Relaxed surfaces of Ti5C6Mo2Zn2 (P-3m1)

Miller indices refer to the conventional cell with roughly a = 3.0 Å, c = 21.4 Å. A slab's termination, or an adsorbate's site, needn't be the most stable one. Unless it was free, the lattice is the bulk crystal's, which may come from another functional.

A (0001) slab (6 C, 2 Mo, 5 Ti and 2 Zn atoms), relaxed in r2SCAN:
15
Lattice="3.0281 0 0 -1.5141 2.6224 0 0 0 33.9374" pbc="T T F"
Zn 1.514 0.874 7.404
Mo 0 0 9.502
C 0 1.748 10.661
Ti 1.514 0.874 11.958
C 0 0 13.196
Ti 0 1.748 14.458
C 1.514 0.874 15.711
Ti 0 0 16.969
C 0 1.748 18.226
Ti 1.514 0.874 19.479
C 0 0 20.742
Ti 0 1.748 21.98
C 1.514 0.874 23.277
Mo 0 0 24.435
Zn 0 1.748 26.533

A (0001) slab with H added as an adsorbate (18 C, 1 H, 6 Mo, 15 Ti and 6 Zn atoms), relaxed in r2SCAN with the first 36 atoms held:
46
Lattice="0 5.2448 0 -4.5422 2.6224 0 0 0 33.9374" pbc="T T F"
Zn -1.514 0.874 6.154
Zn -3.028 3.497 6.154
Zn 0 3.497 6.154
Mo 0 0 8.252
Mo -1.514 2.622 8.252
Mo -3.028 5.245 8.252
C -3.028 1.748 9.411
C 0 1.748 9.411
C -1.514 4.371 9.411
Ti -1.514 0.874 10.708
Ti -3.028 3.497 10.708
Ti 0 3.497 10.708
C 0 0 11.946
C -1.514 2.622 11.946
C -3.028 5.245 11.946
Ti -3.028 1.748 13.208
Ti 0 1.748 13.208
Ti -1.514 4.371 13.208
C -1.514 0.874 14.461
C -3.028 3.497 14.461
C 0 3.497 14.461
Ti 0 0 15.719
Ti -1.514 2.622 15.719
Ti -3.028 5.245 15.719
C -3.028 1.748 16.976
C 0 1.748 16.976
C -1.514 4.371 16.976
Ti -1.514 0.874 18.229
Ti -3.028 3.497 18.229
Ti 0 3.497 18.229
C 0 0 19.492
C -1.514 2.622 19.492
C -3.028 5.245 19.492
Ti -3.028 1.748 20.73
Ti 0 1.748 20.73
Ti -1.514 4.371 20.73
C -1.502 0.867 22.018
C -3.04 3.49 22.018
C 0 3.511 22.018
Mo -1.514 2.622 23.158
Mo -3.028 5.245 23.158
Mo 0 0 23.257
H 0 0 25.122
Zn -2.722 1.571 25.293
Zn 0 2.102 25.293
Zn -1.82 4.194 25.293

A (0001) slab with H added as an adsorbate (18 C, 1 H, 6 Mo, 15 Ti and 6 Zn atoms), relaxed in r2SCAN with the first 36 atoms held:
46
Lattice="0 5.2448 0 -4.5422 2.6224 0 0 0 33.9374" pbc="T T F"
Zn -1.514 0.874 6.154
Zn -3.028 3.497 6.154
Zn 0 3.497 6.154
Mo 0 0 8.252
Mo -1.514 2.622 8.252
Mo -3.028 5.245 8.252
C -3.028 1.748 9.411
C 0 1.748 9.411
C -1.514 4.371 9.411
Ti -1.514 0.874 10.708
Ti -3.028 3.497 10.708
Ti 0 3.497 10.708
C 0 0 11.946
C -1.514 2.622 11.946
C -3.028 5.245 11.946
Ti -3.028 1.748 13.208
Ti 0 1.748 13.208
Ti -1.514 4.371 13.208
C -1.514 0.874 14.461
C -3.028 3.497 14.461
C 0 3.497 14.461
Ti 0 0 15.719
Ti -1.514 2.622 15.719
Ti -3.028 5.245 15.719
C -3.028 1.748 16.976
C 0 1.748 16.976
C -1.514 4.371 16.976
Ti -1.514 0.874 18.229
Ti -3.028 3.497 18.229
Ti 0 3.497 18.229
C 0 0 19.492
C -1.514 2.622 19.492
C -3.028 5.245 19.492
Ti -3.028 1.748 20.73
Ti 0 1.748 20.73
Ti -1.514 4.371 20.73
C -1.512 0.876 22.031
C -3.031 3.498 22.031
C 0 3.494 22.031
Mo 0 0.016 23.185
Mo -1.5 2.614 23.185
Mo -3.042 5.237 23.185
Zn -3.028 1.748 25.252
Zn -1.514 4.371 25.252
Zn 0 1.748 25.433
H 0 1.748 26.998

A (0001) slab (18 C, 6 Mo, 15 Ti and 6 Zn atoms), relaxed in r2SCAN with the first 36 atoms held:
45
Lattice="0 5.2448 0 -4.5422 2.6224 0 0 0 33.9374" pbc="T T F"
Zn -1.514 0.874 6.154
Zn -3.028 3.497 6.154
Zn 0 3.497 6.154
Mo 0 0 8.252
Mo -1.514 2.622 8.252
Mo -3.028 5.245 8.252
C -3.028 1.748 9.411
C 0 1.748 9.411
C -1.514 4.371 9.411
Ti -1.514 0.874 10.708
Ti -3.028 3.497 10.708
Ti 0 3.497 10.708
C 0 0 11.946
C -1.514 2.622 11.946
C -3.028 5.245 11.946
Ti -3.028 1.748 13.208
Ti 0 1.748 13.208
Ti -1.514 4.371 13.208
C -1.514 0.874 14.461
C -3.028 3.497 14.461
C 0 3.497 14.461
Ti 0 0 15.719
Ti -1.514 2.622 15.719
Ti -3.028 5.245 15.719
C -3.028 1.748 16.976
C 0 1.748 16.976
C -1.514 4.371 16.976
Ti -1.514 0.874 18.229
Ti -3.028 3.497 18.229
Ti 0 3.497 18.229
C 0 0 19.492
C -1.514 2.622 19.492
C -3.028 5.245 19.492
Ti -3.028 1.748 20.73
Ti 0 1.748 20.73
Ti -1.514 4.371 20.73
C -1.514 0.874 22.026
C -3.028 3.497 22.026
C 0 3.496 22.026
Mo 0 0 23.187
Mo -1.514 2.622 23.186
Mo -3.028 5.245 23.186
Zn -3.03 1.749 25.285
Zn 0 1.747 25.285
Zn -1.513 4.372 25.285
